Relaxed point defects in C5H4O2N4 (P-1)

Each is one defect in a periodic cell, named by the atoms that it adds and removes. Nearby atoms may have rearranged, and its site needn't be the most stable one. Unless it was free, the lattice is the bulk crystal's, which may come from another functional.

Rh in place of one N atom (C40H32N31O16Rh, charge -2), loosely relaxed in r2SCAN+rVV10:
120
Lattice="-5.779 7.8932 -0.0346 -2.1896 -2.4078 -10.9454 -8.8651 -7.5357 0.1986" pbc="T T T"
O -7.463 -2.299 -10.696
H -5.903 -0.703 -10.464
H -6.885 0.784 -10.487
H -8.699 -7.023 -10.449
H -13.548 -0.659 -10.403
H -12.748 0.891 -10.103
H -5.17 0.859 -10.056
O -15.068 -2.319 -9.999
C -13.678 0.332 -9.969
C -6.078 0.255 -9.975
N -11.476 -7.655 -9.574
N -9.961 0.071 -9.599
N -6.629 4.199 -9.605
Rh -7.64 -3.483 -9.467
C -2.785 -1.216 -9.418
O -5.966 3.156 -9.44
C -10.178 -1.022 -9.25
C -7.93 4.249 -9.088
O -6.911 -4.951 -8.981
C -2.981 -2.533 -8.992
C -9.523 -3.423 -8.875
C -10.397 -2.341 -8.846
C -6.408 0.041 -8.554
C -13.955 0.205 -8.523
N -8.501 3.188 -8.478
N -10.19 -4.507 -8.378
N -4.086 -2.971 -8.307
N -11.587 -2.808 -8.308
H -7.674 1.756 -8.159
H -9.436 -5.911 -8.096
H -4.879 -2.336 -8.05
H -12.388 -2.192 -8.081
C -11.419 -4.107 -8.016
C -9.671 3.619 -8.009
N -8.915 -6.806 -7.765
H -12.462 -5.936 -7.777
N -5.961 -0.966 -7.8
N -13.47 -0.771 -7.752
N -7.187 0.878 -7.824
H -10.67 1.808 -7.604
C -12.407 -4.95 -7.307
H -13.395 -4.492 -7.292
C -10.571 2.806 -7.167
H -5.777 -4.634 -7.046
C -6.474 -0.753 -6.569
C -8.905 -7.234 -6.466
O -2.763 -0.919 -6.511
C -13.908 -0.496 -6.505
C -7.25 0.399 -6.544
O -10.046 -0.732 -6.368
H -12.082 -5.109 -6.273
H -10.137 2.694 -6.165
N -6.715 4.052 -6.247
N -8.229 -3.738 -5.979
O -5.372 -2.519 -5.643
O -12.779 -2.237 -5.557
N -6.191 -1.59 -5.481
C -7.934 1.03 -5.502
C -9.578 -6.59 -5.423
N -13.591 -1.304 -5.4
N -3.314 -0.669 -5.417
C -7.31 4.605 -5.412
N -10.634 -0.49 -5.293
C -8.854 -3.137 -5.201
O -4.126 0.263 -5.238
O -11.449 0.444 -5.131
N -8.515 1.578 -4.653
N -10.16 -6.067 -4.56
H -4.83 3.016 -4.532
H -6.369 -4.719 -4.38
O -6.768 -1.349 -4.399
C -8 5.247 -4.38
C -3.003 -1.497 -4.325
O -14.154 -1.044 -4.312
C -9.567 -2.471 -4.201
C -10.351 -1.323 -4.197
H -3.567 2.359 -3.478
C -4.542 2.845 -3.489
H -10.856 2.547 -3.37
C -6.054 -4.866 -3.341
N -3.478 -1.256 -3.084
N -8.017 4.798 -3.088
N -10.84 -1.076 -2.961
H -4.475 3.824 -3.007
H -5.992 -3.878 -2.878
N -9.607 -2.911 -2.905
H -4.657 0.072 -2.794
C -5.567 2.03 -2.804
H -7.524 3.924 -2.738
C -7.063 -5.679 -2.632
H -9.102 -3.767 -2.558
H -11.905 0.252 -2.622
N -5.463 0.695 -2.579
N -12.701 0.894 -2.377
N -6.738 2.489 -2.37
C -2.997 -2.242 -2.323
N -8.259 -5.237 -2.246
C -10.369 -2.054 -2.186
C -6.607 0.27 -1.96
C -7.39 1.413 -1.865
C -13.863 0.455 -1.8
C -8.893 -6.31 -1.723
C -6.862 -1.063 -1.612
O -9.311 2.576 -1.506
O -10.851 -5.187 -1.405
C -14.099 -0.869 -1.415
N -8.708 1.49 -1.401
N -10.218 -6.25 -1.263
N -7.056 -2.178 -1.339
N -5.426 5.565 -1.285
C -3.255 -2.411 -0.881
O -1.824 0.253 -0.935
O -9.218 0.454 -0.921
H -4.178 -2.977 -0.726
C -10.646 -2.212 -0.745
H -11.552 -2.808 -0.603
H -3.378 -1.424 -0.436
H -8.224 4.939 -0.424
H -10.811 -1.237 -0.29
H -9.822 -2.724 -0.242

Rh in place of one N atom (C40H32N31O16Rh, atomic moments summing to 1.8 μB), loosely relaxed in r2SCAN+rVV10:
120
Lattice="-5.779 7.8932 -0.0346 -2.1896 -2.4078 -10.9454 -8.8651 -7.5357 0.1986" pbc="T T T"
H -8.89 -6.806 -10.497
H -13.714 -0.433 -10.547
H -5.873 -0.712 -10.402
H -6.834 0.793 -10.43
O -15.04 -2.259 -10.093
O -7.682 -2.153 -10.054
H -5.102 0.842 -10.059
H -12.938 1.101 -10.149
C -8.086 -7.368 -10.017
C -6.02 0.26 -9.933
N -11.516 -7.599 -9.553
N -10.277 0.139 -9.64
O -5.925 3.199 -9.632
N -15.436 -3.286 -9.517
C -2.752 -1.165 -9.389
C -10.488 -0.96 -9.313
C -7.849 4.295 -9.113
C -2.891 -2.49 -8.952
C -10.696 -2.286 -8.914
O -7.045 -4.737 -8.722
C -9.794 -3.324 -8.75
Rh -7.823 -3.186 -8.669
C -14.125 0.322 -8.615
N -11.911 -2.797 -8.482
C -6.31 0.083 -8.497
N -8.388 3.215 -8.514
H -12.726 -2.179 -8.305
N -10.421 -4.405 -8.244
N -3.962 -2.949 -8.236
H -9.6 -5.82 -8.092
C -11.707 -4.058 -8.063
H -7.557 1.817 -8.12
C -9.538 3.629 -7.987
H -12.774 -5.881 -7.907
H -4.742 -2.326 -7.942
N -13.635 -0.673 -7.871
N -9.049 -6.699 -7.811
N -7.065 0.943 -7.764
N -5.863 -0.922 -7.733
H -10.508 1.8 -7.578
C -12.697 -4.921 -7.387
H -13.674 -4.447 -7.331
C -10.407 2.795 -7.137
H -5.613 -4.658 -6.979
C -14.022 -0.406 -6.606
C -8.994 -7.131 -6.521
N -8.171 -3.349 -6.526
O -9.988 -0.675 -6.527
C -6.353 -0.676 -6.498
C -7.114 0.482 -6.48
H -12.352 -5.133 -6.369
O -2.7 -0.953 -6.339
H -9.948 2.687 -6.148
N -6.766 3.996 -6.103
O -12.896 -2.175 -5.703
C -8.75 -3.025 -5.566
O -5.344 -2.509 -5.603
C -9.602 -6.44 -5.466
N -13.676 -1.23 -5.512
N -6.109 -1.548 -5.414
N -10.571 -0.495 -5.446
C -7.841 1.068 -5.436
N -3.242 -0.683 -5.253
O -11.386 0.412 -5.228
C -7.327 4.548 -5.244
O -4.016 0.272 -5.074
N -10.122 -5.832 -4.62
N -8.475 1.53 -4.576
H -6.266 -4.776 -4.467
C -9.455 -2.524 -4.47
C -10.265 -1.392 -4.39
O -14.182 -0.951 -4.41
H -4.869 2.961 -4.383
O -6.684 -1.311 -4.339
C -2.972 -1.526 -4.152
C -8.001 5.198 -4.203
C -5.974 -4.921 -3.421
H -3.566 2.302 -3.378
H -10.766 2.511 -3.439
C -4.537 2.795 -3.352
N -9.453 -3.026 -3.195
N -10.727 -1.211 -3.145
H -8.963 -3.903 -2.857
H -5.933 -3.937 -2.946
N -3.467 -1.284 -2.921
H -4.45 3.775 -2.875
N -8.054 4.739 -2.92
C -6.976 -5.758 -2.73
H -11.801 0.187 -2.73
H -4.592 0.039 -2.564
C -5.545 1.984 -2.637
H -7.568 3.859 -2.58
N -12.598 0.813 -2.481
C -10.221 -2.218 -2.421
N -8.18 -5.337 -2.344
N -5.404 0.664 -2.342
N -6.751 2.416 -2.268
C -3.029 -2.288 -2.157
C -13.75 0.361 -1.903
C -8.794 -6.419 -1.819
C -6.571 0.22 -1.784
C -7.387 1.34 -1.759
O -10.771 -5.341 -1.474
C -13.974 -0.967 -1.513
O -9.361 2.455 -1.518
C -6.792 -1.111 -1.397
N -8.749 1.389 -1.374
N -5.296 5.47 -1.375
N -10.118 -6.378 -1.32
N -6.958 -2.225 -1.106
C -10.484 -2.444 -0.988
H -11.408 -3.02 -0.874
O -1.675 0.136 -0.947
O -9.25 0.342 -0.931
C -3.343 -2.472 -0.727
H -4.323 -2.952 -0.632
H -9.671 -3.005 -0.522
H -10.619 -1.487 -0.485
H -8.387 4.783 -0.266
H -3.4 -1.499 -0.238

Rh in place of one N atom (C40H32N31O16Rh, charge +2), loosely relaxed in r2SCAN+rVV10:
120
Lattice="-5.779 7.8932 -0.0346 -2.1896 -2.4078 -10.9454 -8.8651 -7.5357 0.1986" pbc="T T T"
H -5.729 -0.601 -10.46
H -13.421 -0.484 -10.509
H -6.703 0.905 -10.455
H -8.755 -6.981 -10.431
O -7.769 -2.126 -10.245
H -12.807 1.119 -10.097
C -13.665 0.444 -9.993
H -5.002 0.936 -9.969
O -14.867 -2.217 -9.926
C -5.919 0.338 -9.942
N -10.29 0.355 -9.941
C -10.427 -0.75 -9.606
N -11.4 -7.577 -9.47
C -2.677 -1.157 -9.369
N -15.26 -3.214 -9.298
N -8.113 -2.849 -9.328
C -10.482 -2.058 -9.1
C -7.741 4.323 -9.053
O -14.557 -4.199 -9.035
C -2.842 -2.499 -8.992
C -9.437 -2.931 -8.892
O -7.287 -3.599 -8.675
C -13.918 0.193 -8.563
C -6.286 0.083 -8.542
N -8.307 3.216 -8.534
N -3.981 -3.013 -8.428
N -11.537 -2.605 -8.429
H -4.829 -2.448 -8.231
H -12.432 -2.033 -8.232
C -9.538 3.569 -8.173
H -9.44 -6.083 -8.116
H -7.406 1.919 -8.11
N -9.814 -3.939 -8.031
H -10.465 1.685 -7.971
N -6.027 -1.024 -7.851
N -8.909 -6.877 -7.767
C -11.13 -3.73 -7.791
N -13.404 -0.777 -7.804
N -6.951 1.006 -7.769
H -12.012 -5.623 -7.516
H -5.725 -4.832 -7.507
C -10.492 2.667 -7.494
C -12.002 -4.638 -7.029
H -13.02 -4.251 -6.986
Rh -8.145 -3.734 -6.726
C -6.52 -0.787 -6.61
C -8.89 -7.32 -6.47
O -2.805 -0.944 -6.499
C -13.857 -0.545 -6.548
C -7.104 0.489 -6.534
O -9.93 -0.927 -6.371
H -10.218 2.543 -6.441
N -6.67 4.075 -6.161
H -11.624 -4.778 -6.012
O -6.35 -2.995 -5.994
O -12.668 -2.252 -5.622
N -6.591 -1.754 -5.626
C -7.859 1.089 -5.515
C -9.552 -6.69 -5.408
N -13.496 -1.348 -5.435
N -3.378 -0.689 -5.422
C -9.004 -3.382 -5.276
N -10.526 -0.637 -5.319
O -4.178 0.246 -5.261
C -7.311 4.611 -5.35
O -11.258 0.339 -5.161
N -8.536 1.564 -4.695
N -10.107 -6.125 -4.554
O -6.893 -1.476 -4.469
H -4.838 2.961 -4.484
H -6.484 -4.822 -4.347
C -3.092 -1.523 -4.315
O -14.019 -1.085 -4.346
C -8.058 5.239 -4.342
C -9.621 -2.758 -4.236
C -10.317 -1.519 -4.201
H -3.598 2.283 -3.406
H -10.945 2.486 -3.351
C -4.565 2.786 -3.437
C -6.159 -4.959 -3.309
N -3.602 -1.286 -3.087
N -8.1 4.802 -3.05
N -10.761 -1.245 -2.996
N -9.686 -3.197 -2.931
H -4.5 3.76 -2.944
H -6.117 -3.97 -2.842
C -5.613 1.978 -2.781
H -4.691 0.009 -2.733
H -7.61 3.93 -2.706
C -7.134 -5.802 -2.592
H -9.183 -4.091 -2.567
H -11.908 0.193 -2.56
N -5.498 0.648 -2.511
N -6.817 2.427 -2.422
C -3.126 -2.257 -2.306
N -12.728 0.779 -2.327
N -8.347 -5.409 -2.205
C -10.351 -2.286 -2.209
C -6.675 0.218 -1.968
C -7.473 1.354 -1.936
C -8.937 -6.499 -1.669
C -13.87 0.299 -1.739
O -9.419 2.5 -1.632
C -6.906 -1.089 -1.509
N -8.816 1.43 -1.502
O -10.915 -5.416 -1.369
N -1.404 1.08 -1.387
C -14.041 -1.028 -1.319
N -5.289 5.406 -1.157
N -7.081 -2.163 -1.089
O -9.312 0.406 -0.986
C -3.456 -2.444 -0.88
H -4.384 -3.021 -0.802
C -10.633 -2.405 -0.776
O -1.838 0.069 -0.81
H -11.608 -2.891 -0.653
H -3.606 -1.471 -0.411
H -8.444 4.899 -0.4
H -9.877 -3.019 -0.28
H -10.696 -1.413 -0.327

Rh in place of one N atom (C40H32N31O16Rh, charge -1, atomic moments summing to 0.9 μB), loosely relaxed in r2SCAN+rVV10:
120
Lattice="-5.779 7.8932 -0.0346 -2.1896 -2.4078 -10.9454 -8.8651 -7.5357 0.1986" pbc="T T T"
O -7.488 -2.101 -10.679
H -13.671 -0.418 -10.453
H -6.793 0.876 -10.461
H -8.664 -6.692 -10.398
H -5.805 -0.604 -10.45
H -12.719 1.02 -10.072
O -15.05 -2.232 -9.984
C -13.702 0.553 -9.96
H -5.085 0.949 -9.984
C -5.994 0.341 -9.942
N -11.507 -7.61 -9.556
N -10.069 0.183 -9.626
Rh -7.647 -3.314 -9.462
N -15.448 -3.251 -9.389
C -2.794 -1.173 -9.399
O -5.905 3.263 -9.418
C -10.26 -0.914 -9.276
C -7.897 4.302 -9.069
O -6.822 -4.731 -8.984
C -2.967 -2.498 -8.973
C -9.545 -3.296 -8.87
C -10.445 -2.236 -8.865
C -6.351 0.091 -8.536
C -13.977 0.376 -8.521
N -8.451 3.226 -8.478
N -10.192 -4.385 -8.354
N -4.068 -2.962 -8.311
N -11.63 -2.721 -8.328
H -9.452 -5.716 -8.055
H -4.873 -2.343 -8.059
H -12.442 -2.123 -8.116
H -7.62 1.803 -8.133
C -11.434 -4.01 -8.009
C -9.636 3.626 -8.02
H -12.463 -5.85 -7.796
N -5.919 -0.932 -7.794
N -13.513 -0.637 -7.781
N -7.139 0.919 -7.801
N -8.925 -6.643 -7.736
H -10.645 1.813 -7.652
C -12.402 -4.876 -7.302
H -13.391 -4.422 -7.257
C -10.527 2.796 -7.188
H -5.725 -4.634 -7.033
C -6.454 -0.738 -6.572
C -8.929 -7.111 -6.456
O -2.695 -0.993 -6.476
C -13.957 -0.39 -6.533
C -7.223 0.416 -6.536
O -10.038 -0.777 -6.37
H -12.058 -5.056 -6.278
H -10.07 2.654 -6.202
N -6.695 3.965 -6.203
N -8.211 -3.783 -5.992
O -5.399 -2.539 -5.664
O -12.891 -2.194 -5.63
N -6.198 -1.604 -5.49
C -7.932 1.02 -5.491
C -9.62 -6.509 -5.397
N -13.665 -1.242 -5.446
N -3.268 -0.741 -5.402
C -7.302 4.514 -5.374
N -10.621 -0.536 -5.301
C -8.852 -3.195 -5.218
O -4.062 0.198 -5.236
O -11.41 0.407 -5.123
N -8.534 1.539 -4.64
N -10.221 -6.024 -4.525
H -4.874 3.053 -4.47
H -6.378 -4.802 -4.402
O -6.783 -1.376 -4.418
O -14.208 -0.991 -4.352
C -2.997 -1.584 -4.301
C -8.009 5.152 -4.349
C -9.584 -2.544 -4.217
C -10.358 -1.392 -4.208
H -3.594 2.247 -3.545
C -4.542 2.78 -3.463
C -6.071 -4.927 -3.358
H -10.866 2.5 -3.371
N -3.495 -1.341 -3.072
N -8.053 4.7 -3.064
N -10.851 -1.151 -2.975
H -6.029 -3.933 -2.906
N -9.629 -2.993 -2.929
H -4.399 3.708 -2.904
H -4.657 0.001 -2.785
C -5.574 1.957 -2.796
H -7.559 3.823 -2.714
C -7.074 -5.746 -2.647
H -9.128 -3.852 -2.585
H -11.9 0.189 -2.632
N -5.469 0.621 -2.582
N -12.701 0.827 -2.391
N -6.753 2.407 -2.373
N -8.275 -5.316 -2.262
C -3.039 -2.336 -2.306
C -10.389 -2.137 -2.203
C -6.614 0.19 -1.975
C -7.402 1.326 -1.88
C -13.858 0.382 -1.816
C -8.896 -6.393 -1.739
C -6.857 -1.143 -1.614
O -9.34 2.463 -1.525
O -10.861 -5.288 -1.404
C -14.073 -0.945 -1.42
N -8.727 1.389 -1.412
N -10.228 -6.341 -1.265
N -7.04 -2.258 -1.337
N -5.369 5.488 -1.28
C -3.326 -2.51 -0.871
O -1.816 0.166 -0.929
O -9.216 0.353 -0.922
C -10.675 -2.307 -0.767
H -4.344 -2.887 -0.738
H -11.627 -2.831 -0.643
H -3.265 -1.54 -0.379
H -8.418 4.678 -0.436
H -9.894 -2.891 -0.277
H -10.765 -1.332 -0.289

Rh in place of one N atom (C40H32N31O16Rh, charge +1, atomic moments summing to 0.9 μB), loosely relaxed in r2SCAN+rVV10:
120
Lattice="-5.779 7.8932 -0.0346 -2.1896 -2.4078 -10.9454 -8.8651 -7.5357 0.1986" pbc="T T T"
H -8.448 -7.325 -10.577
H -13.178 -0.882 -10.623
H -5.843 -0.784 -10.399
H -6.795 0.729 -10.426
H -12.506 0.698 -10.202
C -13.392 0.059 -10.122
O -7.464 -2.518 -9.972
O -15.023 -2.342 -10.008
H -5.082 0.765 -9.989
C -6.003 0.176 -9.912
N -9.843 -0.005 -9.695
N -11.458 -7.703 -9.559
N -6.548 4.197 -9.575
C -2.774 -1.27 -9.429
C -9.97 -1.129 -9.421
N -7.85 -3.477 -9.29
O -5.853 3.204 -9.325
C -7.881 4.212 -9.093
O -7.163 -4.479 -9.021
C -2.963 -2.597 -9.017
C -10.121 -2.46 -8.994
C -9.176 -3.447 -8.799
C -13.689 -0.166 -8.7
C -6.349 -0.022 -8.495
N -8.434 3.126 -8.522
N -4.08 -3.08 -8.383
N -11.269 -2.952 -8.432
H -12.152 -2.37 -8.29
H -8.995 -6.264 -8.23
H -4.913 -2.495 -8.161
N -9.694 -4.478 -8.064
H -7.468 1.807 -8.117
C -9.639 3.505 -8.103
N -8.602 -7.168 -7.924
C -10.999 -4.155 -7.883
N -13.264 -1.177 -7.93
H -12.006 -5.999 -7.785
N -6.073 -1.1 -7.759
N -7.002 0.924 -7.755
H -10.513 1.625 -7.703
H -5.801 -4.873 -7.356
C -11.999 -5.039 -7.256
H -12.992 -4.592 -7.288
C -10.56 2.651 -7.326
C -13.677 -0.89 -6.68
C -8.598 -7.595 -6.616
O -9.42 -1.558 -6.48
O -2.741 -0.904 -6.527
C -6.546 -0.804 -6.525
C -7.137 0.459 -6.491
H -10.261 2.635 -6.272
N -6.739 4.049 -6.269
H -11.738 -5.24 -6.214
Rh -8.575 -3.952 -5.999
O -6.621 -2.983 -5.858
O -12.63 -2.663 -5.713
C -9.031 -6.708 -5.64
C -9.466 -2.33 -5.542
N -13.361 -1.682 -5.547
N -6.665 -1.744 -5.508
C -7.887 1.088 -5.488
N -3.312 -0.659 -5.447
C -7.344 4.588 -5.433
O -4.097 0.287 -5.269
N -9.329 -5.677 -5.16
N -11.191 0.041 -5.036
O -11.78 1.072 -4.668
N -8.534 1.609 -4.673
H -5.012 2.901 -4.7
O -13.826 -1.311 -4.455
C -3.049 -1.517 -4.353
O -6.933 -1.387 -4.355
C -8.052 5.221 -4.401
C -10.025 -1.964 -4.262
C -10.754 -0.793 -4.019
H -6.418 -4.292 -3.939
H -3.641 2.383 -3.706
C -4.633 2.828 -3.675
H -4.568 3.842 -3.271
N -9.912 -2.582 -3.059
N -3.534 -1.276 -3.117
N -8.091 4.769 -3.117
C -6.247 -4.55 -2.891
C -5.57 2.026 -2.866
H -11.077 2.816 -2.852
H -9.411 -3.474 -2.814
H -4.593 0.086 -2.756
H -7.589 3.898 -2.776
N -11.061 -0.71 -2.697
N -5.393 0.721 -2.521
N -6.757 2.465 -2.45
C -7.352 -5.388 -2.39
C -3.07 -2.266 -2.35
H -6.211 -3.618 -2.322
H -12.155 0.577 -2.26
N -8.608 -4.979 -2.19
C -10.543 -1.797 -2.13
N -12.997 1.188 -2.118
C -6.522 0.296 -1.878
C -7.348 1.408 -1.862
C -9.265 -6.077 -1.751
C -8.43 -7.185 -1.684
N -1.757 1.494 -1.556
O -11.258 -4.995 -1.544
O -9.303 2.513 -1.537
C -6.733 -0.991 -1.365
C -14.432 -0.636 -1.379
N -8.671 1.463 -1.376
N -5.717 5.777 -1.306
O -2.234 0.468 -1.037
C -3.341 -2.437 -0.91
N -6.924 -2.042 -0.9
H -4.272 -2.996 -0.772
O -9.117 0.447 -0.812
C -10.636 -2.152 -0.704
H -11.516 -2.783 -0.543
H -8.312 4.901 -0.462
H -9.754 -2.716 -0.385
H -3.461 -1.461 -0.44
H -10.753 -1.248 -0.109
